Relaxed crystal structures

Cs3AgS2 (R-3c), relaxed in r2SCAN+rVV10:
{"group": "R-3c", "cell": {"a": 9.363, "c": 18.759}, "sites": [["Cs", "18e", 0.2769, 0, 0.25], ["Ag", "6b", 0, 0, 0], ["S", "12c", 0, 0, 0.1246]]}

K3SeS2 (P-62m), relaxed in r2SCAN+rVV10:
{"group": "P-62m", "cell": {"a": 8.606, "c": 5.842}, "sites": [["K", "3f", 0.3214, 0, 0], ["K", "3g", 0.6372, 0, 0.5], ["Se", "2e", 0, 0, 0.2951], ["S", "4h", "1/3", "2/3", 0.1835]]}

K3SeS2 (P31m), relaxed in r2SCAN+rVV10:
{"group": "P31m", "cell": {"a": 8.572, "c": 5.853}, "sites": [["K", "3c", 0.3044, 0, 0], ["K", "3c", 0.6482, 0, 0.5175], ["Se", "2b", "1/3", "2/3", 0.2033], ["S", "2b", "1/3", "2/3", 0.8134], ["S", "1a", 0, 0, 0.3236], ["S", "1a", 0, 0, 0.6868]]}

Rb3SeS2 (P31m), relaxed in r2SCAN+rVV10:
{"group": "P31m", "cell": {"a": 8.981, "c": 6.046}, "sites": [["Rb", "3c", 0.3025, 0, 0], ["Rb", "3c", 0.647, 0, 0.5189], ["Se", "2b", "1/3", "2/3", 0.1978], ["S", "2b", "1/3", "2/3", 0.8206], ["S", "1a", 0, 0, 0.3293], ["S", "1a", 0, 0, 0.6805]]}

K3SeS2 (Immm), relaxed in r2SCAN+rVV10:
{"group": "Immm", "cell": {"a": 4.817, "b": 8.551, "c": 19.35}, "sites": [["K", "8l", 0, 0.2794, 0.1676], ["K", "4h", 0, 0.2945, 0.5], ["S", "4i", 0, 0, 0.0551], ["S", "4i", 0, 0, 0.2763], ["Se", "4i", 0, 0, 0.3935]]}

Rb3KS2 (P42/mcm), relaxed in r2SCAN+rVV10:
{"group": "P4_2/mcm", "cell": {"a": 7.624, "c": 7.621}, "sites": [["K", "2b", 0, 0, 0.25], ["Rb", "2d", 0.5, 0.5, 0.25], ["Rb", "4e", 0, 0.5, 0.25], ["S", "4i", 0.2434, 0.2434, 0]]}
